Relaxed structures from a DFT study of randomly placed Ge atoms on Si sites in NiSi2 (Fm-3m); 5.8 per 100 lattice sites, or 9% of the Si sites

They can include metastable forms, forms that only their symmetry keeps from distorting, and reference structures, such as a clean host or a free molecule. Many lattices were held, and may come from another functional. Learned potentials proposed many of the starting structures, and made any amorphous part.

A periodic cell (12 Ge, 69 Ni and 126 Si atoms), relaxed in PBEsol with the lattice free:
207
Lattice="5.3862 -8.0953 8.1001 -10.8435 -8.1574 -2.7148 8.1025 -8.1227 -10.8432" pbc="T T T"
Si -1.375 -14.942 -12.212
Ni -2.737 -13.645 -10.914
Ni -0.036 -16.286 -10.838
Ni 2.634 -13.59 -10.805
Ni 5.413 -10.794 -10.791
Ni 8.102 -8.123 -10.838
Si -1.397 -17.625 -9.493
Si 1.321 -17.618 -9.492
Si -4.097 -14.957 -9.499
Si -1.383 -14.947 -9.485
Si 1.304 -14.927 -9.487
Si 4.024 -14.91 -9.487
Ge -1.362 -12.215 -9.498
Si 1.345 -12.197 -9.479
Si 4.02 -12.188 -9.47
Si 6.715 -12.19 -9.48
Si 4.032 -9.477 -9.477
Si 6.746 -9.457 -9.48
Ni -0.031 -18.959 -8.135
Ni -2.743 -16.283 -8.128
Ni 2.668 -16.263 -8.141
Ni -5.478 -13.626 -8.111
Ni 0.004 -13.599 -8.098
Ni 5.36 -13.541 -8.138
Ni -2.767 -10.831 -8.11
Ni 2.679 -10.835 -8.13
Ni 8.058 -10.789 -8.1
Ni 5.377 -8.124 -8.133
Si 1.31 -20.318 -6.794
Si 4.003 -20.315 -6.798
Si -1.387 -17.619 -6.785
Si 1.31 -17.607 -6.795
Si 4.011 -17.59 -6.776
Si -4.086 -14.923 -6.781
Si -1.396 -14.917 -6.789
Si 1.337 -14.915 -6.773
Si 4.012 -14.897 -6.798
Si 6.696 -14.875 -6.778
Si -6.768 -12.247 -6.778
Si -4.094 -12.218 -6.763
Si 1.327 -12.201 -6.788
Si 4.028 -12.184 -6.779
Si 6.721 -12.181 -6.791
Si 9.448 -12.143 -6.751
Si -4.09 -9.491 -6.77
Ge -1.344 -9.497 -6.79
Si 1.356 -9.489 -6.778
Si 4.033 -9.479 -6.792
Si 6.731 -9.461 -6.767
Si 4.038 -6.776 -6.776
Si -1.375 -12.232 -6.749
Ni 2.66 -18.951 -5.45
Ni -0.036 -16.259 -5.443
Ni 5.354 -16.226 -5.432
Ni -2.742 -13.573 -5.418
Ni 2.683 -13.544 -5.436
Ni 8.048 -13.493 -5.399
Ni -5.424 -10.891 -5.387
Ni 0.019 -10.88 -5.388
Ni 5.375 -10.823 -5.436
Ni -2.714 -8.143 -5.425
Ni 2.69 -8.137 -5.429
Si 1.3 -20.317 -4.131
Si 4.007 -20.308 -4.113
Si 6.683 -20.303 -4.099
Si -1.415 -17.6 -4.113
Si 1.316 -17.604 -4.091
Si 4.009 -17.594 -4.102
Si 6.72 -17.557 -4.084
Si 9.425 -17.554 -4.088
Si -4.107 -14.913 -4.095
Si -1.382 -14.912 -4.085
Si 1.311 -14.896 -4.103
Si 4.028 -14.879 -4.079
Si 6.72 -14.882 -4.088
Si 9.438 -14.872 -4.063
Si 12.145 -14.868 -4.088
Si -6.807 -12.218 -4.076
Si -4.077 -12.214 -4.068
Si -1.389 -12.199 -4.083
Si 1.347 -12.206 -4.067
Si 4.032 -12.187 -4.093
Si 6.725 -12.158 -4.073
Si 9.439 -12.163 -4.085
Si -9.498 -9.504 -4.069
Si -4.092 -9.517 -4.077
Si 1.337 -9.491 -4.079
Si 4.043 -9.473 -4.075
Si 6.737 -9.475 -4.087
Si -1.333 -6.785 -4.083
Si 1.343 -6.804 -4.073
Si 4.03 -6.79 -4.067
Ge 1.346 -4.062 -4.077
Si -6.79 -9.496 -4.047
Si -1.369 -9.494 -4.045
Ge -4.077 -6.81 -4.038
Ni -0.082 -18.931 -2.8
Ni 5.395 -18.907 -2.775
Ni -2.758 -16.249 -2.755
Ni 2.662 -16.227 -2.76
Ni 8.081 -16.216 -2.732
Ni -5.437 -13.557 -2.739
Ni -0.031 -13.555 -2.747
Ni 5.382 -13.521 -2.736
Ni 10.79 -13.516 -2.744
Ni -8.126 -10.833 -2.738
Ni -2.743 -10.847 -2.723
Ni 2.7 -10.84 -2.739
Ni 8.091 -10.814 -2.736
Ni -5.475 -8.184 -2.667
Ni -0.007 -8.138 -2.722
Ni 5.4 -8.126 -2.728
Ni -2.62 -5.461 -2.668
Ni 2.713 -5.454 -2.69
Ge 1.269 -20.325 -1.402
Si -1.39 -17.596 -1.428
Si 1.301 -17.574 -1.408
Si 4.017 -17.562 -1.411
Si 6.727 -17.583 -1.401
Si -4.106 -14.915 -1.396
Si -1.406 -14.894 -1.398
Si 1.329 -14.883 -1.395
Si 4.028 -14.885 -1.403
Si 6.743 -14.864 -1.392
Si 9.436 -14.867 -1.391
Si 12.125 -14.883 -1.393
Si -6.756 -12.197 -1.375
Si -4.104 -12.192 -1.385
Si -1.389 -12.207 -1.411
Si 1.325 -12.191 -1.404
Si 4.042 -12.173 -1.381
Si 6.741 -12.173 -1.394
Si 9.444 -12.165 -1.388
Si -9.495 -9.483 -1.354
Si -6.806 -9.514 -1.35
Si -4.083 -9.501 -1.356
Si -1.389 -9.476 -1.383
Si 1.355 -9.475 -1.404
Si 4.04 -9.478 -1.387
Si 6.751 -9.463 -1.379
Si 1.329 -6.775 -1.37
Si 4.072 -6.759 -1.371
Si 1.346 -4.065 -1.353
Si -6.791 -6.795 -1.342
Si -4.087 -6.809 -1.335
Si -1.355 -6.812 -1.347
Ge -4.068 -4.073 -1.324
Si -1.338 -4.049 -1.346
Ni -0.023 -16.208 -0.082
Ni 5.417 -16.197 -0.071
Ni -2.796 -13.57 -0.072
Ni 2.692 -13.534 -0.065
Ni -0.028 -10.834 -0.109
Ni 2.739 -8.091 -0.063
Ni 8.095 -13.522 -0.049
Ni -5.438 -10.843 -0.008
Ni 5.399 -10.818 -0.048
Ni -2.74 -8.145 -0.008
Ni -0.048 -5.449 -0.028
Ge -1.403 -17.599 1.315
Si -4.106 -14.893 1.321
Si -1.41 -14.9 1.312
Si 1.319 -14.888 1.284
Si 4.019 -14.867 1.312
Si 6.741 -14.876 1.305
Si -6.791 -12.195 1.346
Si -4.119 -12.197 1.341
Ge -1.411 -12.168 1.309
Si 1.355 -12.207 1.295
Si 4.041 -12.175 1.303
Si 6.737 -12.175 1.286
Si 9.417 -12.164 1.31
Si -4.099 -9.484 1.337
Si -1.41 -9.469 1.342
Ge 1.326 -9.469 1.323
Si 4.084 -9.455 1.32
Si 6.738 -9.449 1.312
Si -1.396 -6.764 1.334
Si 1.35 -6.768 1.318
Si 4.048 -6.754 1.326
Ge 1.333 -4.055 1.354
Ni -0.075 -13.57 2.646
Ni 5.372 -13.553 2.629
Ni 8.087 -10.799 2.611
Ni -2.794 -16.218 2.708
Ni -5.443 -13.548 2.703
Ni -2.795 -10.807 2.722
Ni 2.772 -10.81 2.664
Ni -0.099 -8.109 2.695
Ni 5.4 -8.094 2.673
Ni 2.772 -5.395 2.707
Si -1.425 -14.894 4.036
Ge 1.318 -12.15 4.009
Si 4.048 -12.179 4.046
Si -1.414 -9.458 4.039
Si 4.04 -9.449 4.036
Si 6.714 -9.425 4.042
Ge 1.33 -6.751 4.048
Si -4.109 -14.892 4.057
Si -1.42 -12.177 4.071
Si 1.335 -9.46 4.072
Si 4.084 -6.761 4.061
Ni -2.757 -13.551 5.401
Ni -0.099 -10.754 5.408
Ni 5.363 -10.77 5.424
Ni 2.729 -8.125 5.438
Si 4.038 -9.46 6.777

A periodic cell (12 Ge, 69 Ni and 126 Si atoms), relaxed in PBEsol with the lattice free:
207
Lattice="8.0971 8.0948 -5.3974 -10.8595 8.1511 -2.709 -0.0064 8.1493 13.5656" pbc="T T T"
Si -4.109 14.893 -6.747
Si -1.406 14.903 -6.745
Ni 8.09 8.108 -5.373
Ni -0.082 10.793 -5.365
Ni -2.754 13.549 -5.39
Si -4.083 9.494 -4.062
Si 1.294 9.462 -4.07
Si -1.399 14.901 -4.05
Si 4.04 6.723 -4.039
Si -1.403 9.462 -4.028
Ge 4.027 9.458 -4.036
Si 6.763 9.458 -4.034
Si -6.805 12.198 -4.048
Si -4.096 12.197 -4.04
Si -1.393 12.19 -4.043
Si 1.309 12.19 -4.024
Si 4.035 12.214 -4.049
Si -4.099 14.888 -4.035
Si 1.309 14.902 -4.045
Ni 2.691 5.389 -2.68
Ni -0.067 8.076 -2.713
Ni 5.43 8.062 -2.66
Ni -5.421 8.16 -2.707
Ni -2.746 10.844 -2.696
Ni -8.154 10.856 -2.69
Ni 2.671 10.897 -2.69
Ni -5.445 13.533 -2.691
Ni -0.05 13.56 -2.701
Ni -2.745 16.246 -2.704
Si -1.369 4.084 -1.355
Si -4.077 6.794 -1.359
Si -6.79 9.5 -1.358
Si -4.087 17.611 -1.369
Si -4.053 4.076 -1.339
Si 1.336 4.052 -1.329
Si 1.324 6.727 -1.349
Si 4.047 6.741 -1.332
Si -6.778 6.836 -1.34
Si -1.382 6.764 -1.328
Si -9.508 9.509 -1.338
Si -4.086 9.491 -1.341
Si -1.406 9.488 -1.347
Ge 1.319 9.472 -1.335
Si 4.062 9.466 -1.337
Si 6.748 9.456 -1.328
Si -6.804 12.196 -1.334
Si -4.091 12.195 -1.34
Si -1.39 12.198 -1.347
Si 1.307 12.225 -1.335
Si 4.028 12.19 -1.331
Si -4.097 14.901 -1.341
Si -1.395 14.901 -1.348
Si 1.307 14.898 -1.34
Si -1.41 17.596 -1.328
Ni -2.676 2.749 -0.01
Ni -0.028 5.404 0.016
Ni -5.399 5.491 0.033
Ni 2.683 8.039 0.017
Ni -2.735 8.137 0.008
Ni -8.147 8.166 0.003
Ni -5.438 10.833 0.003
Ni -0.076 10.883 0.04
Ni 5.425 10.863 -0.019
Ni -2.731 13.547 0.001
Ni 2.666 13.56 0.004
Ni -0.043 16.243 0.006
Ni -5.383 16.261 0.011
Ni -2.794 18.928 -0.011
Si 1.332 4.05 1.348
Si -1.381 6.773 1.341
Si 4.038 12.224 1.345
Si -1.366 4.068 1.379
Si 4.054 6.718 1.351
Si -4.07 6.804 1.379
Si 1.322 6.752 1.377
Si -9.503 9.507 1.351
Si -6.796 9.5 1.364
Si -4.081 9.496 1.359
Si -1.389 9.487 1.369
Si 1.3 9.483 1.364
Ge 4.037 9.475 1.379
Si -9.52 12.203 1.377
Si -6.795 12.173 1.362
Si -4.074 12.184 1.351
Si -1.397 12.206 1.38
Si 1.31 12.211 1.368
Si 6.734 12.169 1.388
Ge -6.813 14.907 1.352
Si -4.058 14.9 1.372
Si -1.398 14.906 1.37
Si 1.307 14.889 1.36
Si 4.019 14.883 1.38
Si -4.106 17.618 1.392
Si -1.393 17.584 1.365
Si 1.317 17.577 1.376
Ge -1.428 20.295 1.393
Ni 0 2.712 2.721
Ni -2.713 5.445 2.714
Ni 2.658 5.355 2.695
Ni -0.07 8.095 2.69
Ni -5.436 8.157 2.715
Ni -8.157 10.835 2.712
Ni -2.734 10.84 2.721
Ni 2.678 10.929 2.716
Ni -5.369 13.478 2.716
Ni 5.382 13.537 2.721
Ni -0.052 13.566 2.726
Ni 2.644 16.197 2.711
Ni -2.738 16.265 2.729
Ni 0.012 18.876 2.746
Ni -2.846 21.737 2.757
Si -1.352 4.087 4.042
Si -9.518 12.207 4.028
Si 1.312 6.75 4.065
Si -4.075 6.796 4.055
Si -1.376 6.777 4.08
Si -6.79 9.505 4.068
Si -4.084 9.494 4.073
Si -1.4 9.49 4.075
Ge 1.311 9.505 4.065
Si 4.071 9.511 4.098
Si -6.794 12.172 4.075
Si -4.069 12.19 4.092
Si -1.395 12.207 4.078
Si 1.314 12.237 4.085
Si 4.034 12.195 4.095
Si 6.721 12.185 4.073
Ge -6.778 14.925 4.074
Si -4.07 14.914 4.087
Si -1.39 14.911 4.085
Si 1.308 14.898 4.101
Si 4.037 14.864 4.092
Si 6.712 14.891 4.092
Si -4.084 17.645 4.065
Si -1.4 17.582 4.114
Si 1.302 17.581 4.115
Si -6.811 17.666 4.095
Si -4.143 20.333 4.116
Ge -1.393 20.331 4.118
Ni -0.03 5.413 5.42
Ni -2.73 8.131 5.423
Ni -5.424 10.833 5.426
Ni 5.406 10.849 5.443
Ni -8.183 13.523 5.392
Ni -2.729 13.56 5.44
Ni -5.375 16.349 5.443
Ni 2.654 8.167 5.459
Ni -0.07 10.895 5.455
Ni 2.678 13.55 5.451
Ni -0.049 16.233 5.468
Ni 5.404 16.208 5.496
Ni -2.781 18.946 5.488
Ni 2.666 18.953 5.476
Ni -0.051 21.763 5.477
Si -1.372 6.778 6.764
Si 1.309 6.772 6.787
Si -4.075 9.493 6.762
Si -1.383 9.5 6.782
Si 1.324 9.511 6.793
Si -6.758 12.182 6.786
Si -4.085 12.209 6.786
Si -1.379 12.225 6.795
Si 1.317 12.204 6.8
Si 4.054 12.209 6.786
Si -9.543 14.936 6.784
Ge -6.805 14.928 6.818
Si -4.06 14.928 6.791
Si -1.395 14.905 6.819
Si 1.317 14.888 6.798
Si 4.027 14.887 6.821
Si 6.739 14.898 6.842
Si -4.096 17.633 6.84
Si -1.396 17.614 6.806
Si 1.302 17.581 6.82
Si 4.028 17.6 6.822
Si -6.773 17.678 6.794
Si -4.106 20.342 6.809
Si -1.428 20.333 6.846
Ge 1.3 20.336 6.829
Ni -0.064 8.12 8.103
Ni -2.704 10.885 8.116
Ni 2.716 10.9 8.125
Ni 2.644 16.204 8.148
Ni 5.387 13.541 8.181
Ni -5.386 13.55 8.173
Ni -0.034 13.558 8.159
Ni -8.154 16.316 8.218
Ni -2.74 16.271 8.171
Ni -5.447 19.008 8.178
Ge -4.077 9.492 9.493
Si -1.37 9.499 9.503
Ge 1.338 9.499 9.502
Si -6.766 12.22 9.484
Si -4.068 12.23 9.516
Si -1.386 12.213 9.514
Si 1.333 12.231 9.508
Si 4.04 12.196 9.531
Si -6.778 14.939 9.529
Si -4.09 14.929 9.521
Si -1.392 14.909 9.499
Si 1.316 14.897 9.532
Si -9.53 14.978 9.51
Si -6.802 17.654 9.523
Ni -0.046 10.891 10.892
Ni -2.731 13.583 10.869
Si -1.369 9.504 12.223
Si 1.335 9.511 12.25

A periodic cell (12 Ge, 69 Ni and 126 Si atoms), relaxed in PBEsol with the lattice free:
207
Lattice="-2.718 -13.4992 0.0121 -10.8896 2.7104 -8.1102 5.4507 -2.6907 -13.5183" pbc="T T T"
Ni -8.127 -13.433 -21.594
Si -6.795 -12.098 -20.265
Si -6.809 -9.445 -20.281
Si -6.801 -4.042 -20.266
Si -4.105 -1.334 -20.278
Si -6.8 -6.732 -20.244
Ni -5.491 -13.414 -18.913
Ni -8.158 -10.769 -18.912
Ni -5.474 -8.126 -18.939
Ni -5.452 -2.695 -18.919
Si -9.51 -12.109 -17.561
Si -6.813 -12.115 -17.555
Si -4.082 -9.459 -17.559
Si -6.804 -9.436 -17.555
Si -6.83 -6.744 -17.561
Ge -4.076 -6.738 -17.562
Si -1.336 -6.738 -17.56
Si -1.34 -4.071 -17.571
Si -6.803 -4.033 -17.565
Si -4.087 -4.019 -17.572
Si -6.805 -1.331 -17.567
Si -4.106 -1.329 -17.594
Ge -1.352 -1.334 -17.551
Si -4.078 -12.104 -17.549
Ni -2.681 -13.432 -16.168
Ni -5.449 -10.775 -16.197
Ni 0.007 -10.792 -16.209
Ni -8.167 -8.094 -16.199
Ni -2.687 -8.121 -16.171
Ni -5.482 -5.367 -16.185
Ni 0.006 -5.398 -16.205
Ni -2.72 -2.757 -16.21
Ni -8.158 -2.685 -16.221
Ni -5.468 0.048 -16.245
Si -1.353 -14.829 -14.854
Si -9.5 -12.132 -14.858
Si -6.798 -12.108 -14.852
Si -4.082 -12.126 -14.853
Si 1.364 -12.142 -14.861
Si -1.347 -9.452 -14.853
Si -9.521 -9.431 -14.851
Si -6.808 -9.434 -14.858
Si -4.077 -9.44 -14.851
Si 1.349 -9.436 -14.867
Si -9.521 -6.741 -14.856
Si -6.805 -6.739 -14.859
Si -1.346 -6.738 -14.855
Si 1.365 -6.748 -14.866
Si -4.085 -4.072 -14.852
Si -6.815 -4.03 -14.858
Si -1.357 -4.048 -14.866
Si 1.34 -4.036 -14.887
Si -6.819 -1.334 -14.866
Ge -4.083 -1.336 -14.866
Si -1.339 -12.122 -14.842
Si -4.081 -6.743 -14.835
Si -1.343 -1.317 -14.844
Ni 0.011 -13.482 -13.502
Ni -5.419 -13.443 -13.467
Ni -8.165 -10.779 -13.505
Ni -2.716 -10.789 -13.506
Ni 2.701 -10.821 -13.491
Ni -5.448 -8.097 -13.512
Ni 0.007 -8.094 -13.516
Ni 2.725 -5.459 -13.508
Ni -8.165 -5.388 -13.516
Ni -2.708 -5.397 -13.51
Ni -5.475 -2.717 -13.482
Ni -0.026 -2.661 -13.536
Ni -8.13 -0.011 -13.481
Si -1.348 -14.815 -12.158
Si 1.375 -14.83 -12.151
Si 1.376 -12.155 -12.155
Si -9.516 -12.13 -12.154
Si -6.812 -12.132 -12.156
Si -1.357 -12.137 -12.161
Si -9.536 -9.447 -12.17
Si -6.8 -9.443 -12.16
Si -4.085 -9.443 -12.169
Si -1.351 -9.438 -12.184
Si 1.37 -9.443 -12.164
Si 1.362 -6.778 -12.15
Si -9.515 -6.743 -12.171
Si -6.805 -6.739 -12.19
Si -4.085 -6.733 -12.172
Si -1.355 -6.746 -12.168
Si -9.521 -4.042 -12.169
Si -6.815 -4.045 -12.157
Si -4.069 -4.032 -12.179
Si -1.379 -4.04 -12.162
Ge 1.365 -4.041 -12.161
Si -9.511 -1.343 -12.166
Si -6.801 -1.349 -12.15
Si -1.362 -1.333 -12.165
Si -4.062 -12.127 -12.147
Si 4.115 -4.036 -12.138
Si -4.083 -1.332 -12.14
Ni -8.192 -8.119 -10.852
Ni -2.746 -8.067 -10.855
Ni -5.413 -5.36 -10.855
Ni -2.717 -13.488 -10.815
Ni -10.883 -10.776 -10.812
Ni -5.44 -10.8 -10.826
Ni 0.038 -10.817 -10.843
Ni 2.727 -8.095 -10.8
Ni -10.849 -5.41 -10.843
Ni -0.024 -5.425 -10.787
Ni -8.172 -2.694 -10.82
Ni -2.716 -2.68 -10.817
Ni 2.762 -2.654 -10.784
Ni -5.445 0.018 -10.814
Si -1.342 -12.173 -9.463
Si -9.527 -12.136 -9.48
Si -6.792 -12.138 -9.46
Si -4.082 -12.147 -9.471
Si 1.376 -12.133 -9.465
Si -6.794 -9.456 -9.477
Si -12.24 -9.439 -9.455
Si -9.522 -9.433 -9.458
Si -4.106 -9.442 -9.483
Ge -1.358 -9.442 -9.46
Si 1.391 -9.448 -9.45
Si -9.545 -6.745 -9.463
Ge -6.811 -6.729 -9.47
Si -4.059 -6.739 -9.465
Si -1.354 -6.739 -9.455
Si 1.368 -6.742 -9.458
Si -9.5 -4.035 -9.456
Si -6.807 -4.022 -9.469
Si -4.071 -4.041 -9.489
Si -1.369 -4.047 -9.473
Si -9.538 -1.357 -9.471
Si -6.816 -1.331 -9.475
Si -4.085 -1.338 -9.47
Si -1.353 -1.338 -9.474
Si 1.364 -1.336 -9.488
Si -9.506 1.368 -9.465
Si 1.368 -4.043 -9.44
Ni -5.466 -2.665 -8.155
Ni 0.049 -13.458 -8.124
Ni -2.723 -10.862 -8.113
Ni -8.132 -10.762 -8.141
Ni -10.884 -8.086 -8.109
Ni -5.448 -8.088 -8.104
Ni 0.047 -8.069 -8.072
Ni -8.196 -5.373 -8.079
Ni -2.686 -5.416 -8.128
Ni -10.861 -2.665 -8.073
Ni -0.027 -2.711 -8.143
Ni -8.205 -0.022 -8.147
Ni -2.715 0.007 -8.14
Si -6.772 -12.141 -6.756
Si -9.527 -9.414 -6.757
Si -1.35 -6.742 -6.754
Si 1.366 -4.065 -6.758
Si -9.541 -4.042 -6.766
Si -6.824 -4.045 -6.755
Ge -4.089 -4.044 -6.758
Si -1.326 -4.048 -6.752
Si -6.803 -1.363 -6.77
Si -4.065 -1.33 -6.777
Si -1.384 -1.34 -6.766
Ge 1.37 -1.337 -6.755
Ge -6.804 1.357 -6.778
Si -4.088 -12.171 -6.742
Si -1.351 -12.121 -6.749
Ge -4.071 -9.454 -6.743
Si -6.827 -9.437 -6.742
Si -1.327 -9.443 -6.723
Si -9.527 -6.741 -6.75
Si -6.812 -6.745 -6.727
Si -4.076 -6.746 -6.746
Si 1.383 -6.739 -6.747
Si -9.521 -1.333 -6.745
Ni -2.738 -13.457 -5.359
Ni -5.469 -10.81 -5.36
Ni 0.014 -10.801 -5.391
Ni -8.171 -8.089 -5.391
Ni -2.681 -8.069 -5.364
Ni -5.474 -5.424 -5.363
Ni 0.025 -5.397 -5.403
Ni -8.145 -2.67 -5.427
Ni -2.689 -2.675 -5.378
Ni -5.377 -0.056 -5.406
Si -1.339 -6.731 -4.067
Si -1.352 -4.052 -4.059
Si -1.351 -1.335 -4.063
Si -6.793 -12.138 -4.031
Si -4.088 -12.135 -4.031
Si -1.352 -12.137 -4.041
Si -1.351 -9.451 -4.044
Si -6.809 -9.438 -4.045
Si -4.073 -9.442 -4.017
Si -6.807 -6.758 -4.032
Si -4.084 -6.75 -4.047
Si -4.084 -4.035 -4.03
Si -4.072 -1.36 -4.04
Si 1.363 -1.348 -4.033
Ni -2.71 -10.796 -2.689
Ni -2.743 -5.373 -2.731
Ni 0.034 -2.731 -2.734
Ni -2.746 0.034 -2.715
Si -1.347 -4.055 -1.351
Si -4.077 -12.117 -1.337
Si -1.35 -9.467 -1.345
Ge -1.357 -6.754 -1.349
Ge -1.36 -1.351 -1.348
